Relaxed structures from a DFT study of the reaction Si2H6(g) → SiH3* + SiH3* (dissociative adsorption) at two neighbouring atoms of a step's edge (bare Si and bare Si) on otherwise H-covered 4H-SiC(000-1) with bilayer steps

They can include metastable forms and reference structures, such as a clean host or a free molecule. Learned potentials proposed many of the starting structures, and made any amorphous part.

A slab (C80H76Si82), relaxed in r2SCAN+rVV10 with the first 96 atoms held:
238
Lattice="12.2996 0 0 0 21.3035 0 0 0 22.5" pbc="T T F"
H 0 0 6
H 3.075 0 6
H 6.15 0 6
H 9.225 0 6
H 1.537 2.663 6
H 4.612 2.663 6
H 7.687 2.663 6
H 10.762 2.663 6
H 0 5.326 6
H 3.075 5.326 6
H 6.15 5.326 6
H 9.225 5.326 6
H 1.537 7.989 6
H 4.612 7.989 6
H 7.687 7.989 6
H 10.762 7.989 6
H 0 10.652 6
H 3.075 10.652 6
H 6.15 10.652 6
H 9.225 10.652 6
H 1.537 13.315 6
H 4.612 13.315 6
H 7.687 13.315 6
H 10.762 13.315 6
H 0 15.978 6
H 3.075 15.978 6
H 6.15 15.978 6
H 9.225 15.978 6
H 1.537 18.641 6
H 4.612 18.641 6
H 7.687 18.641 6
H 10.762 18.641 6
Si 0 0 7.49
Si 3.075 0 7.49
Si 6.15 0 7.49
Si 9.225 0 7.49
Si 1.537 2.663 7.49
Si 4.612 2.663 7.49
Si 7.687 2.663 7.49
Si 10.762 2.663 7.49
Si 0 5.326 7.49
Si 3.075 5.326 7.49
Si 6.15 5.326 7.49
Si 9.225 5.326 7.49
Si 1.537 7.989 7.49
Si 4.612 7.989 7.49
Si 7.687 7.989 7.49
Si 10.762 7.989 7.49
Si 0 10.652 7.49
Si 3.075 10.652 7.49
Si 6.15 10.652 7.49
Si 9.225 10.652 7.49
Si 1.537 13.315 7.49
Si 4.612 13.315 7.49
Si 7.687 13.315 7.49
Si 10.762 13.315 7.49
Si 0 15.978 7.49
Si 3.075 15.978 7.49
Si 6.15 15.978 7.49
Si 9.225 15.978 7.49
Si 1.537 18.641 7.49
Si 4.612 18.641 7.49
Si 7.687 18.641 7.49
Si 10.762 18.641 7.49
C 0 1.775 8.117
C 3.075 1.775 8.117
C 6.15 1.775 8.117
C 9.225 1.775 8.117
C 1.537 4.438 8.117
C 4.612 4.438 8.117
C 7.687 4.438 8.117
C 10.762 4.438 8.117
C 0 7.101 8.117
C 3.075 7.101 8.117
C 6.15 7.101 8.117
C 9.225 7.101 8.117
C 1.537 9.764 8.117
C 4.612 9.764 8.117
C 7.687 9.764 8.117
C 10.762 9.764 8.117
C 0 12.427 8.117
C 3.075 12.427 8.117
C 6.15 12.427 8.117
C 9.225 12.427 8.117
C 1.537 15.09 8.117
C 4.612 15.09 8.117
C 7.687 15.09 8.117
C 10.762 15.09 8.117
C 0 17.753 8.117
C 3.075 17.753 8.117
C 6.15 17.753 8.117
C 9.225 17.753 8.117
C 1.537 20.416 8.117
C 4.612 20.416 8.117
C 7.687 20.416 8.117
C 10.762 20.416 8.117
Si 0.001 1.779 10.003
Si 3.075 1.781 10.003
Si 6.149 1.781 10.004
Si 9.224 1.779 10.003
Si 1.539 4.437 9.999
Si 4.612 4.438 10
Si 7.685 4.439 10.001
Si 10.761 4.439 9.999
Si -0.001 7.1 9.999
Si 3.077 7.094 9.999
Si 6.15 7.099 10
Si 9.223 7.101 10.001
Si 1.529 9.763 9.995
Si 4.622 9.764 9.995
Si 7.689 9.761 9.999
Si 10.76 9.761 9.999
Si 3.075 12.424 9.997
Si 6.153 12.424 9.998
Si 9.225 12.423 9.999
Si 12.298 12.423 9.999
Si 1.537 15.09 10.008
Si 4.613 15.09 10.008
Si 7.688 15.09 10.008
Si 10.762 15.09 10.008
Si 0 17.748 10.014
Si 3.075 17.748 10.014
Si 6.15 17.748 10.014
Si 9.225 17.748 10.014
Si 1.538 20.424 9.987
Si 4.612 20.424 9.987
Si 7.687 20.424 9.987
Si 10.762 20.423 9.986
C 1.538 0.889 10.591
C 4.612 0.889 10.591
C 7.687 0.889 10.591
C 10.762 0.889 10.591
C 0 3.555 10.592
C 3.074 3.555 10.586
C 6.149 3.555 10.592
C 9.224 3.555 10.592
C 1.538 6.217 10.585
C 4.613 6.216 10.585
C 7.687 6.216 10.585
C 10.762 6.216 10.583
C -0.001 8.874 10.631
C 3.076 8.877 10.626
C 6.151 8.874 10.63
C 9.225 8.874 10.632
C 1.537 11.532 10.631
C 4.613 11.534 10.629
C 7.688 11.533 10.63
C 10.762 11.532 10.631
C 0 14.193 10.629
C 3.075 14.194 10.629
C 6.15 14.194 10.629
C 9.225 14.194 10.629
C 0 19.537 10.567
C 3.075 19.537 10.568
C 6.15 19.537 10.567
C 9.225 19.537 10.567
C 1.538 16.865 10.664
C 4.612 16.866 10.664
C 7.687 16.866 10.664
C 10.762 16.866 10.664
H 1.54 0.886 11.692
H 4.611 0.889 11.692
H 7.686 0.885 11.692
H 10.762 0.884 11.692
H 0.003 3.558 11.693
H 3.084 3.565 11.687
H 6.138 3.565 11.693
H 9.222 3.558 11.693
H 1.531 6.189 11.686
H 4.622 6.172 11.685
H 7.681 6.194 11.684
H 10.761 6.197 11.683
H 0 19.585 11.661
H 3.075 19.585 11.661
H 6.15 19.585 11.661
H 9.225 19.585 11.661
Si 3.08 8.939 12.48
Si 6.156 8.863 12.509
Si 9.224 8.864 12.513
Si 12.291 8.86 12.509
Si 1.536 11.519 12.52
Si 4.617 11.526 12.516
Si 7.689 11.515 12.521
Si 10.761 11.514 12.521
Si 0 14.172 12.517
Si 3.075 14.174 12.517
Si 6.151 14.175 12.517
Si 9.225 14.173 12.517
Si 1.538 16.842 12.565
Si 4.612 16.842 12.565
Si 7.688 16.843 12.565
Si 10.763 16.842 12.565
H 3.134 7.426 13.007
H 6.14 7.465 13.034
H 9.225 7.464 13.036
H 12.29 7.459 13.027
C 1.536 9.722 13.127
C 4.617 9.737 13.121
C 7.688 9.735 13.122
C 10.762 9.734 13.122
C 0 12.393 13.119
C 3.075 12.394 13.117
C 6.152 12.397 13.118
C 9.225 12.396 13.118
C 1.538 15.047 13.115
C 4.613 15.047 13.115
C 7.688 15.049 13.115
C 10.763 15.047 13.116
C 0 17.598 13.314
C 3.075 17.598 13.314
C 6.15 17.598 13.314
C 9.225 17.598 13.314
H 0 18.688 13.303
H 3.075 18.688 13.303
H 6.149 18.689 13.303
H 9.226 18.688 13.303
H 3.878 3.589 13.712
H 5.827 4.857 14.116
H 1.549 9.73 14.226
H 4.604 9.742 14.219
H 7.687 9.733 14.221
H 10.763 9.733 14.221
H 0 12.402 14.22
H 3.077 12.404 14.217
H 6.15 12.405 14.218
H 9.225 12.404 14.218
H 1.538 15.037 14.216
H 4.613 15.037 14.216
H 7.688 15.038 14.216
H 10.762 15.036 14.216
H 0 17.297 14.37
H 3.075 17.297 14.37
H 6.15 17.298 14.37
H 9.225 17.297 14.37
Si 3.283 6.429 14.47
H 1.805 6.327 14.632
Si 4.481 4.541 14.708
H 3.715 7.6 15.284

A slab (C80H76Si82), relaxed in r2SCAN+rVV10 with the first 96 atoms held:
238
Lattice="12.2996 0 0 0 21.3035 0 0 0 22.5" pbc="T T F"
H 0 0 6
H 3.075 0 6
H 6.15 0 6
H 9.225 0 6
H 1.537 2.663 6
H 4.612 2.663 6
H 7.687 2.663 6
H 10.762 2.663 6
H 0 5.326 6
H 3.075 5.326 6
H 6.15 5.326 6
H 9.225 5.326 6
H 1.537 7.989 6
H 4.612 7.989 6
H 7.687 7.989 6
H 10.762 7.989 6
H 0 10.652 6
H 3.075 10.652 6
H 6.15 10.652 6
H 9.225 10.652 6
H 1.537 13.315 6
H 4.612 13.315 6
H 7.687 13.315 6
H 10.762 13.315 6
H 0 15.978 6
H 3.075 15.978 6
H 6.15 15.978 6
H 9.225 15.978 6
H 1.537 18.641 6
H 4.612 18.641 6
H 7.687 18.641 6
H 10.762 18.641 6
Si 0 0 7.49
Si 3.075 0 7.49
Si 6.15 0 7.49
Si 9.225 0 7.49
Si 1.537 2.663 7.49
Si 4.612 2.663 7.49
Si 7.687 2.663 7.49
Si 10.762 2.663 7.49
Si 0 5.326 7.49
Si 3.075 5.326 7.49
Si 6.15 5.326 7.49
Si 9.225 5.326 7.49
Si 1.537 7.989 7.49
Si 4.612 7.989 7.49
Si 7.687 7.989 7.49
Si 10.762 7.989 7.49
Si 0 10.652 7.49
Si 3.075 10.652 7.49
Si 6.15 10.652 7.49
Si 9.225 10.652 7.49
Si 1.537 13.315 7.49
Si 4.612 13.315 7.49
Si 7.687 13.315 7.49
Si 10.762 13.315 7.49
Si 0 15.978 7.49
Si 3.075 15.978 7.49
Si 6.15 15.978 7.49
Si 9.225 15.978 7.49
Si 1.537 18.641 7.49
Si 4.612 18.641 7.49
Si 7.687 18.641 7.49
Si 10.762 18.641 7.49
C 0 1.775 8.117
C 3.075 1.775 8.117
C 6.15 1.775 8.117
C 9.225 1.775 8.117
C 1.537 4.438 8.117
C 4.612 4.438 8.117
C 7.687 4.438 8.117
C 10.762 4.438 8.117
C 0 7.101 8.117
C 3.075 7.101 8.117
C 6.15 7.101 8.117
C 9.225 7.101 8.117
C 1.537 9.764 8.117
C 4.612 9.764 8.117
C 7.687 9.764 8.117
C 10.762 9.764 8.117
C 0 12.427 8.117
C 3.075 12.427 8.117
C 6.15 12.427 8.117
C 9.225 12.427 8.117
C 1.537 15.09 8.117
C 4.612 15.09 8.117
C 7.687 15.09 8.117
C 10.762 15.09 8.117
C 0 17.753 8.117
C 3.075 17.753 8.117
C 6.15 17.753 8.117
C 9.225 17.753 8.117
C 1.537 20.416 8.117
C 4.612 20.416 8.117
C 7.687 20.416 8.117
C 10.762 20.416 8.117
Si 0 1.779 10.003
Si 3.074 1.779 10.003
Si 6.15 1.78 10.003
Si 9.225 1.779 10.002
Si 1.537 4.441 9.999
Si 4.61 4.439 9.996
Si 7.688 4.437 9.998
Si 10.762 4.441 9.999
Si -0.001 7.104 10
Si 3.071 7.104 9.995
Si 6.148 7.098 9.999
Si 9.226 7.105 9.998
Si 1.537 9.762 9.999
Si 4.614 9.757 10.007
Si 7.686 9.759 10.004
Si 10.765 9.764 9.997
Si 0.001 12.424 9.999
Si 3.076 12.422 9.998
Si 6.15 12.423 9.998
Si 9.225 12.423 9.999
Si 1.538 15.09 10.008
Si 4.613 15.089 10.008
Si 7.687 15.09 10.008
Si 10.762 15.089 10.008
Si 0 17.747 10.014
Si 3.075 17.747 10.014
Si 6.15 17.747 10.014
Si 9.225 17.747 10.014
Si 1.537 20.423 9.986
Si 4.612 20.423 9.986
Si 7.687 20.423 9.986
Si 10.762 20.422 9.986
C 1.537 0.889 10.591
C 4.612 0.889 10.591
C 7.687 0.889 10.591
C 10.762 0.889 10.591
C -0.001 3.555 10.591
C 3.074 3.554 10.591
C 6.149 3.556 10.592
C 9.225 3.554 10.591
C 1.536 6.217 10.582
C 4.605 6.215 10.568
C 7.688 6.214 10.58
C 10.761 6.217 10.583
C 0 8.875 10.631
C 3.074 8.874 10.631
C 9.227 8.879 10.624
C 1.538 11.534 10.63
C 4.614 11.532 10.629
C 7.686 11.532 10.631
C 10.763 11.535 10.63
C 0.001 14.196 10.629
C 3.076 14.195 10.628
C 6.15 14.195 10.628
C 9.225 14.195 10.628
C 0 19.537 10.567
C 3.075 19.537 10.567
C 6.15 19.537 10.567
C 9.225 19.537 10.567
C 6.152 8.858 10.657
C 1.538 16.867 10.663
C 4.613 16.867 10.663
C 7.687 16.867 10.663
C 10.762 16.867 10.663
H 1.537 0.883 11.692
H 4.612 0.884 11.692
H 7.687 0.884 11.692
H 10.762 0.884 11.692
H 3.077 3.559 11.693
H 6.149 3.561 11.693
H 9.224 3.558 11.692
H 12.298 3.559 11.693
H 1.539 6.201 11.682
H 4.586 6.196 11.663
H 7.706 6.189 11.68
H 10.761 6.199 11.683
H 0 19.584 11.661
H 3.075 19.584 11.661
H 6.15 19.584 11.661
H 9.225 19.584 11.661
Si 0.002 8.87 12.513
Si 3.075 8.874 12.511
Si 9.234 8.885 12.498
Si 1.539 11.519 12.521
Si 4.614 11.523 12.517
Si 7.688 11.524 12.52
Si 10.765 11.522 12.521
Si 0.001 14.177 12.517
Si 3.076 14.176 12.517
Si 6.151 14.177 12.517
Si 9.226 14.177 12.516
Si 6.155 8.854 12.555
Si 1.538 16.846 12.564
Si 4.613 16.845 12.564
Si 7.688 16.845 12.564
Si 10.763 16.846 12.564
H 3.085 7.472 13.035
H 9.242 7.475 12.989
H 12.298 7.469 13.038
C 1.538 9.738 13.121
C 4.608 9.748 13.123
C 7.7 9.745 13.128
C 10.767 9.742 13.12
C 0.002 12.401 13.117
C 3.076 12.401 13.116
C 6.151 12.402 13.117
C 9.227 12.402 13.117
C 1.538 15.053 13.115
C 4.613 15.052 13.115
C 7.688 15.053 13.115
C 10.764 15.053 13.115
C 0.001 17.603 13.313
C 3.076 17.603 13.313
C 6.15 17.603 13.313
C 9.225 17.603 13.313
H 0.001 18.694 13.302
H 3.076 18.693 13.303
H 6.15 18.693 13.303
H 9.225 18.693 13.303
H 5.33 5.704 13.485
H 8.887 5.186 13.831
Si 6.127 6.886 13.922
H 1.539 9.739 14.22
H 10.758 9.738 14.219
H 4.588 9.754 14.222
H 7.728 9.756 14.227
H 0.002 12.409 14.218
H 3.078 12.408 14.217
H 6.149 12.408 14.217
H 9.226 12.41 14.217
H 1.539 15.041 14.216
H 4.613 15.041 14.216
H 7.688 15.041 14.216
H 10.763 15.041 14.215
H 0.001 17.301 14.369
H 3.076 17.301 14.369
H 6.15 17.301 14.369
H 9.225 17.301 14.369
Si 8.083 5.954 14.819
H 5.423 7.394 15.144
H 8.956 6.968 15.466
H 7.66 4.995 15.88

A slab (C80H76Si82), relaxed in r2SCAN+rVV10 with the first 96 atoms held:
238
Lattice="12.2996 0 0 0 21.3035 0 0 0 22.5" pbc="T T F"
H 0 0 6
H 3.075 0 6
H 6.15 0 6
H 9.225 0 6
H 1.537 2.663 6
H 4.612 2.663 6
H 7.687 2.663 6
H 10.762 2.663 6
H 0 5.326 6
H 3.075 5.326 6
H 6.15 5.326 6
H 9.225 5.326 6
H 1.537 7.989 6
H 4.612 7.989 6
H 7.687 7.989 6
H 10.762 7.989 6
H 0 10.652 6
H 3.075 10.652 6
H 6.15 10.652 6
H 9.225 10.652 6
H 1.537 13.315 6
H 4.612 13.315 6
H 7.687 13.315 6
H 10.762 13.315 6
H 0 15.978 6
H 3.075 15.978 6
H 6.15 15.978 6
H 9.225 15.978 6
H 1.537 18.641 6
H 4.612 18.641 6
H 7.687 18.641 6
H 10.762 18.641 6
Si 0 0 7.49
Si 3.075 0 7.49
Si 6.15 0 7.49
Si 9.225 0 7.49
Si 1.537 2.663 7.49
Si 4.612 2.663 7.49
Si 7.687 2.663 7.49
Si 10.762 2.663 7.49
Si 0 5.326 7.49
Si 3.075 5.326 7.49
Si 6.15 5.326 7.49
Si 9.225 5.326 7.49
Si 1.537 7.989 7.49
Si 4.612 7.989 7.49
Si 7.687 7.989 7.49
Si 10.762 7.989 7.49
Si 0 10.652 7.49
Si 3.075 10.652 7.49
Si 6.15 10.652 7.49
Si 9.225 10.652 7.49
Si 1.537 13.315 7.49
Si 4.612 13.315 7.49
Si 7.687 13.315 7.49
Si 10.762 13.315 7.49
Si 0 15.978 7.49
Si 3.075 15.978 7.49
Si 6.15 15.978 7.49
Si 9.225 15.978 7.49
Si 1.537 18.641 7.49
Si 4.612 18.641 7.49
Si 7.687 18.641 7.49
Si 10.762 18.641 7.49
C 0 1.775 8.117
C 3.075 1.775 8.117
C 6.15 1.775 8.117
C 9.225 1.775 8.117
C 1.537 4.438 8.117
C 4.612 4.438 8.117
C 7.687 4.438 8.117
C 10.762 4.438 8.117
C 0 7.101 8.117
C 3.075 7.101 8.117
C 6.15 7.101 8.117
C 9.225 7.101 8.117
C 1.537 9.764 8.117
C 4.612 9.764 8.117
C 7.687 9.764 8.117
C 10.762 9.764 8.117
C 0 12.427 8.117
C 3.075 12.427 8.117
C 6.15 12.427 8.117
C 9.225 12.427 8.117
C 1.537 15.09 8.117
C 4.612 15.09 8.117
C 7.687 15.09 8.117
C 10.762 15.09 8.117
C 0 17.753 8.117
C 3.075 17.753 8.117
C 6.15 17.753 8.117
C 9.225 17.753 8.117
C 1.537 20.416 8.117
C 4.612 20.416 8.117
C 7.687 20.416 8.117
C 10.762 20.416 8.117
Si 0 1.779 10.003
Si 3.075 1.779 10.002
Si 6.15 1.779 10.003
Si 9.225 1.779 10.003
Si 1.535 4.438 9.997
Si 4.612 4.437 9.996
Si 7.689 4.438 9.996
Si 10.762 4.442 9.999
Si 3.072 7.098 9.999
Si 6.151 7.098 9.998
Si 9.228 7.107 9.997
Si 12.295 7.108 9.997
Si 1.538 9.76 10.004
Si 4.612 9.75 10.015
Si 7.687 9.759 10.005
Si 10.762 9.769 9.994
Si 0.001 12.426 9.997
Si 3.076 12.421 9.999
Si 6.149 12.421 9.999
Si 9.224 12.426 9.998
Si 1.539 15.091 10.008
Si 4.613 15.089 10.008
Si 7.686 15.09 10.008
Si 10.762 15.092 10.007
Si 0 17.748 10.013
Si 3.076 17.748 10.014
Si 6.15 17.748 10.014
Si 9.224 17.748 10.013
Si 1.538 20.423 9.986
Si 4.613 20.423 9.986
Si 7.687 20.423 9.986
Si 10.762 20.423 9.986
C 1.537 0.889 10.591
C 4.612 0.89 10.591
C 7.687 0.889 10.591
C 10.762 0.889 10.591
C -0.001 3.554 10.592
C 3.074 3.554 10.591
C 6.151 3.555 10.591
C 9.225 3.554 10.591
C 1.53 6.215 10.575
C 4.612 6.213 10.571
C 7.692 6.214 10.573
C 10.761 6.217 10.582
C 9.229 8.881 10.624
C 12.296 8.882 10.621
C 1.539 11.534 10.629
C 4.613 11.527 10.632
C 7.687 11.533 10.63
C 10.763 11.541 10.627
C 0.001 14.199 10.627
C 3.076 14.194 10.629
C 6.149 14.194 10.629
C 9.224 14.198 10.628
C 0 19.538 10.567
C 3.075 19.538 10.567
C 6.15 19.538 10.567
C 9.225 19.538 10.567
C 3.07 8.857 10.658
C 6.154 8.858 10.656
C 1.538 16.868 10.663
C 4.613 16.867 10.664
C 7.687 16.868 10.664
C 10.762 16.869 10.663
H 1.538 0.884 11.692
H 4.612 0.884 11.692
H 7.687 0.884 11.692
H 10.762 0.883 11.692
H 0.001 3.558 11.693
H 3.075 3.559 11.692
H 6.15 3.561 11.693
H 9.223 3.559 11.693
H 1.507 6.186 11.674
H 4.609 6.184 11.668
H 7.721 6.187 11.671
H 10.761 6.203 11.681
H 0 19.585 11.661
H 3.075 19.585 11.661
H 6.15 19.585 11.661
H 9.225 19.585 11.661
Si 9.248 8.892 12.501
Si 12.284 8.892 12.496
Si 1.535 11.529 12.518
Si 4.614 11.512 12.522
Si 7.691 11.525 12.519
Si 10.764 11.541 12.517
Si 0.002 14.187 12.515
Si 3.077 14.176 12.517
Si 6.15 14.175 12.518
Si 9.224 14.185 12.516
Si 3.059 8.849 12.556
Si 6.166 8.845 12.553
Si 1.54 16.849 12.564
Si 4.613 16.845 12.565
Si 7.686 16.849 12.564
Si 10.762 16.852 12.564
H 9.311 7.497 13.012
H 12.235 7.488 12.991
C 4.614 9.73 13.136
C 7.707 9.748 13.126
C 1.519 9.756 13.123
C 10.766 9.773 13.114
C 0.002 12.417 13.114
C 3.077 12.399 13.117
C 6.15 12.398 13.118
C 9.225 12.414 13.115
C 1.541 15.057 13.114
C 4.613 15.052 13.116
C 7.686 15.056 13.115
C 10.762 15.061 13.113
C 0.002 17.608 13.312
C 3.077 17.606 13.312
C 6.149 17.606 13.313
C 9.224 17.608 13.312
H 0.004 18.698 13.301
H 3.08 18.696 13.3
H 6.146 18.697 13.3
H 9.22 18.699 13.301
H 3.106 5.527 13.365
H 5.455 5.714 13.645
H 7.743 6.262 13.814
Si 2.844 6.885 13.911
Si 6.383 6.853 13.859
H 4.616 9.744 14.235
H 1.489 9.762 14.223
H 7.73 9.759 14.226
H 10.768 9.759 14.213
H 0.001 12.421 14.215
H 3.075 12.406 14.218
H 6.152 12.405 14.218
H 9.226 12.418 14.216
H 1.539 15.045 14.215
H 4.613 15.041 14.216
H 7.687 15.044 14.216
H 10.763 15.047 14.214
H 0.001 17.306 14.368
H 3.075 17.306 14.369
H 6.149 17.307 14.369
H 9.225 17.307 14.368
H 1.468 6.857 14.473
H 3.737 7.087 15.085
H 6.198 7.342 15.257
